Relaxed surfaces of SrRhAl4 (Cmcm)

Miller indices refer to the conventional cell with roughly a = 4.2 Å, b = 16.5 Å, c = 6.8 Å. A slab's termination, or an adsorbate's site, needn't be the most stable one. Unless it was free, the lattice is the bulk crystal's, which may come from another functional.

A (010) slab (32 Al, 8 Rh and 8 Sr atoms), relaxed in r2SCAN:
48
Lattice="6.8285 0 0 0 8.4334 0 0 0 31.7691" pbc="T T F"
Al 0.329 0 8.02
Al 3.085 0 8.02
Al 1.707 1.976 9.007
Al 1.707 6.457 9.007
Sr 5.121 2.127 9.422
Sr 5.121 6.307 9.422
Al 0.384 0 10.854
Al 3.03 0 10.854
Al 0.411 4.217 10.993
Al 3.003 4.217 10.993
Rh 1.707 2.142 11.401
Rh 1.707 6.291 11.401
Rh 5.121 4.217 12.143
Rh 5.121 0 12.187
Al 3.795 2.103 12.766
Al 6.448 2.103 12.766
Al 3.795 6.33 12.766
Al 6.448 6.33 12.766
Sr 1.707 0 13.961
Sr 1.707 4.217 14.044
Al 5.121 0 14.604
Al 5.121 4.217 14.569
Al 0 2.092 15.885
Al 3.414 2.092 15.885
Al 0 6.341 15.885
Al 3.414 6.341 15.885
Al 1.707 0 17.165
Al 1.707 4.217 17.2
Sr 5.121 4.217 17.725
Sr 5.121 0 17.808
Al 0.381 2.103 19.003
Al 3.033 2.103 19.003
Al 0.381 6.33 19.003
Al 3.033 6.33 19.003
Rh 1.707 0 19.582
Rh 1.707 4.217 19.626
Rh 5.121 2.142 20.368
Rh 5.121 6.291 20.368
Al 3.825 4.217 20.777
Al 6.418 4.217 20.777
Al 3.798 0 20.915
Al 6.445 0 20.915
Sr 1.707 2.127 22.348
Sr 1.707 6.307 22.348
Al 5.121 1.976 22.762
Al 5.121 6.457 22.762
Al 3.743 0 23.749
Al 6.5 0 23.749

A (010) slab (32 Al, 8 Rh and 8 Sr atoms), relaxed in r2SCAN with the first 18 atoms held:
48
Lattice="6.8285 0 0 0 8.4334 0 0 0 30.5058" pbc="T T F"
Sr 1.707 2.108 12.693
Sr 1.707 6.325 12.693
Al 5.121 2.108 13.358
Al 5.121 6.325 13.358
Al 0 0 14.621
Al 3.414 0 14.621
Al 0 4.217 14.621
Al 3.414 4.217 14.621
Al 1.707 2.108 15.885
Al 1.707 6.325 15.885
Sr 5.121 2.108 16.55
Sr 5.121 6.325 16.55
Al 0.381 0 17.755
Al 3.033 0 17.755
Al 0.381 4.217 17.755
Al 3.033 4.217 17.755
Rh 1.707 2.108 18.289
Rh 1.707 6.325 18.289
Al 1.707 5.028 7.692
Al 1.707 7.622 7.692
Sr 5.121 4.302 8.213
Sr 5.121 8.348 8.213
Al 0.389 2.108 9.724
Al 3.026 2.108 9.724
Al 0.369 6.325 9.732
Al 3.045 6.325 9.732
Rh 1.707 0.05 9.97
Rh 1.707 4.167 9.97
Rh 5.121 2.108 10.899
Rh 5.121 6.325 10.967
Al 3.795 4.224 11.446
Al 6.448 4.224 11.446
Al 3.795 8.426 11.446
Al 6.448 8.426 11.446
Rh 5.121 0.001 19.163
Rh 5.121 4.215 19.163
Al 3.786 2.108 19.598
Al 6.456 2.108 19.598
Al 3.787 6.325 19.604
Al 6.456 6.325 19.604
Sr 1.707 0 21.034
Sr 1.707 4.217 21.034
Al 5.121 4.22 21.624
Al 5.121 8.43 21.624
Al 3.757 2.108 22.414
Al 6.486 2.108 22.414
Al 3.752 6.325 22.423
Al 6.491 6.325 22.423

A (001) slab (32 Al, 8 Rh and 8 Sr atoms), relaxed in r2SCAN with the first 18 atoms held:
48
Lattice="8.4334 0 0 -2.1083 8.1846 0 0 0 29.0571" pbc="T T F"
Sr 2.108 1.928 12.821
Sr 6.325 1.928 12.821
Rh 0 4.517 12.821
Rh 4.217 4.517 12.821
Al 0 6.921 12.821
Al 4.217 6.921 12.821
Al 2.108 5.051 14.147
Al 6.325 5.051 14.147
Al 0 0 14.529
Al 4.217 0 14.529
Al 0 3.134 14.91
Al 4.217 3.134 14.91
Al 2.108 1.263 16.236
Al 6.325 1.263 16.236
Rh 2.108 3.668 16.236
Rh 6.325 3.668 16.236
Sr 0 6.256 16.236
Sr 4.217 6.256 16.236
Al 4.169 3.392 8.037
Al 0.026 3.505 8.048
Al 2.115 1.78 9.094
Rh 2.104 4.172 9.159
Sr 4.267 6.424 9.223
Sr 0.005 6.646 9.24
Rh 6.33 3.355 9.28
Al 4.903 1.202 9.413
Al 7.794 1.217 9.418
Al 4.149 3.441 10.681
Al 0.071 3.485 10.671
Al 6.339 4.98 11.399
Al 2.099 5.173 11.465
Al 6.326 7.896 11.496
Al 2.114 7.971 11.523
Al -0.006 0.214 17.534
Al 4.216 0.289 17.561
Al 0.009 3.012 17.592
Al 4.203 3.205 17.658
Al 2.038 4.7 18.387
Al 6.393 4.743 18.376
Al 2.747 6.967 19.64
Al 5.638 6.983 19.644
Sr 2.104 1.539 19.817
Sr 6.275 1.76 19.834
Rh 4.211 4.83 19.777
Rh 0.005 4.013 19.898
Al -0.006 6.405 19.963
Al 2.083 4.68 21.009
Al 6.372 4.793 21.02

A (021) slab (16 Al, 4 Rh and 4 Sr atoms), relaxed in r2SCAN with the first 10 atoms held:
24
Lattice="4.2167 0 0 -2.1083 10.6591 0 0 0 25.0548" pbc="T T F"
Rh 0 4.562 10.453
Al 2.108 5.821 11.129
Al 0 0 12.036
Sr 0 8.085 11.961
Sr 2.108 2.574 12.112
Al 0 4.838 12.943
Rh 2.108 6.097 13.619
Al 2.108 0.124 14.156
Al 2.108 8.497 14.336
Al 0 2.187 14.658
Al 0 0.102 8.038
Rh 2.108 1.525 8.366
Al 2.108 3.906 9.216
Al -0.001 6.621 9.185
Al 2.108 8.442 9.418
Al 0 2.235 9.56
Al 0 10.409 9.9
Al 0 6.613 14.942
Al 2.107 4.155 15.035
Rh -0.001 9.012 15.769
Al 2.107 10.328 16.202
Al -0.001 4.326 16.73
Sr 2.108 1.835 17.358
Sr 2.108 6.971 17.373

A (011) slab (32 Al, 8 Rh and 8 Sr atoms), relaxed in r2SCAN with the first 16 atoms held:
48
Lattice="4.2167 0 0 0 17.7363 0 0 0 28.0385" pbc="T T F"
Rh 0 2.197 12.28
Al 2.108 6.239 12.444
Al 0 15.107 12.444
Rh 0 10.281 12.607
Al 2.108 3.2 13.298
Sr 2.108 17.544 13.277
Al 0 8.062 13.533
Al 2.108 10.299 14.036
Al 0 12.362 14.002
Al 2.108 14.599 14.506
Al 0 1.724 14.74
Sr 0 5.117 14.762
Rh 2.108 12.38 15.431
Al 2.108 7.554 15.595
Al 0 16.422 15.595
Rh 2.108 2.728 15.758
Al 0 10.097 7.718
Sr 0 2.439 8.399
Al 2.108 12.399 8.593
Al 0 16.579 8.588
Rh 2.108 10.052 8.918
Rh 2.108 0.062 9.359
Al 0 13.971 9.514
Sr 0 7.389 9.751
Al 2.108 4.724 9.875
Al 0 10.853 10.226
Al 2.108 15.613 10.343
Al 0 0.12 10.888
Al 2.108 2.069 10.864
Al 2.108 9.384 11.438
Al 0 4.489 11.525
Sr 2.108 12.727 11.741
Sr 0 9.934 16.297
Al 2.108 0.436 16.513
Al 0 13.277 16.601
Al 0 2.856 17.174
Al 2.108 4.805 17.15
Al 0 7.048 17.695
Al 2.108 11.808 17.812
Al 0 0.201 18.164
Sr 2.108 15.272 18.288
Al 2.108 8.69 18.524
Rh 0 4.863 18.679
Rh 0 12.609 19.12
Al 0 10.262 19.445
Al 2.108 6.082 19.451
Sr 2.108 2.486 19.64
Al 2.108 12.564 20.32

A (061) slab (80 Al, 20 Rh and 20 Sr atoms), relaxed in r2SCAN with the first 34 atoms held:
120
Lattice="8.4334 0 0 -2.1083 22.0601 0 0 0 28.0674" pbc="T T F"
Al 2.108 7.458 12.04
Al 6.325 7.458 12.04
Al 0 19.832 12.249
Al 4.217 19.832 12.249
Al 0 12.682 12.767
Al 4.217 12.682 12.767
Al 0 5.533 13.285
Al 4.217 5.533 13.285
Al 2.108 17.907 13.494
Al 6.325 17.907 13.494
Al 2.108 1.651 13.799
Al 6.325 1.651 13.799
Rh 0 3.08 13.795
Rh 4.217 3.08 13.795
Sr 2.108 10.382 13.924
Sr 6.325 10.382 13.924
Al 0 15.853 14.034
Al 4.217 15.853 14.034
Sr 2.108 21.324 14.143
Sr 6.325 21.324 14.143
Rh 2.108 6.566 14.273
Rh 6.325 6.566 14.273
Al 0 7.995 14.269
Al 4.217 7.995 14.269
Al 2.108 13.799 14.573
Al 6.325 13.799 14.573
Al 2.108 4.113 14.782
Al 6.325 4.113 14.782
Al 0 19.024 15.3
Al 4.217 19.024 15.3
Al 0 11.874 15.818
Al 4.217 11.874 15.818
Al 0 2.188 16.027
Al 4.217 2.188 16.027
Al 0.809 5.52 8.426
Al 3.459 5.537 8.389
Al 6.328 14.717 8.45
Al 0.711 2.968 8.482
Al 3.492 2.989 8.48
Al 2.103 14.713 8.451
Sr 6.32 8.386 8.763
Sr 2.11 8.535 8.813
Rh 2.103 12.234 8.778
Rh 6.328 12.242 8.776
Sr -0.002 19.745 8.757
Sr 4.215 19.819 8.794
Al -0.023 10.912 9.12
Al 4.237 10.911 9.08
Rh -0.001 15.9 9.126
Rh 4.216 15.885 9.122
Al 5.007 0.989 9.25
Al 7.633 0.976 9.242
Al 2.113 17.218 9.307
Al 6.318 17.219 9.307
Al 4.212 13.445 9.616
Al 0.002 13.455 9.618
Al 2.108 1.062 9.652
Al -0.005 6.709 10.609
Al 4.218 6.699 10.613
Sr 6.324 4.026 10.863
Al 2.059 21.15 10.911
Al 6.371 21.151 10.906
Al 2.117 11.505 11.018
Al 6.312 11.492 11.017
Al 0 17.316 11.24
Al 4.217 17.331 11.208
Rh 2.107 18.742 11.236
Rh 6.328 18.743 11.238
Sr 2.113 4.111 11.36
Al 4.223 9.366 11.434
Rh 6.326 0.323 11.477
Al -0.009 9.378 11.463
Sr 2.11 14.91 11.635
Sr 6.322 14.909 11.634
Al 0.015 1.613 11.849
Rh 2.107 0.192 11.862
Al 4.205 1.606 11.856
Al 2.12 8.04 16.211
Al 6.31 8.032 16.218
Rh 4.218 9.454 16.205
Sr 2.106 16.796 16.432
Sr 6.328 16.797 16.434
Al 2.102 0.28 16.633
Al 6.334 0.267 16.604
Rh -0.001 9.323 16.591
Sr 4.212 5.534 16.707
Rh 2.11 12.963 16.831
Rh 6.322 12.963 16.829
Al 4.217 14.39 16.827
Al 0 14.374 16.86
Al 2.1 20.201 17.049
Al 6.338 20.214 17.05
Sr 0.001 5.619 17.205
Al 2.158 10.555 17.156
Al 6.279 10.555 17.161
Al 2.108 2.947 17.454
Al 6.33 2.937 17.458
Al 4.217 8.583 18.416
Al 4.215 18.25 18.449
Al 0.004 18.261 18.451
Al 1.318 8.657 18.817
Al 7.125 8.67 18.825
Al 2.104 14.488 18.761
Al 6.332 14.486 18.76
Rh 0.001 15.821 18.945
Rh 4.218 15.806 18.941
Al 4.24 20.794 18.947
Al -0.02 20.795 18.987
Sr 4.215 1.111 19.254
Sr 0.006 1.26 19.304
Sr 0.002 11.887 19.274
Sr 4.219 11.961 19.31
Rh 2.114 19.472 19.289
Rh 6.322 19.463 19.292
Al 5.516 4.126 19.641
Al 2.833 6.657 19.587
Al 5.614 6.677 19.586
Al 2.113 16.993 19.617
Al 6.322 16.989 19.617
Al 2.866 4.108 19.678
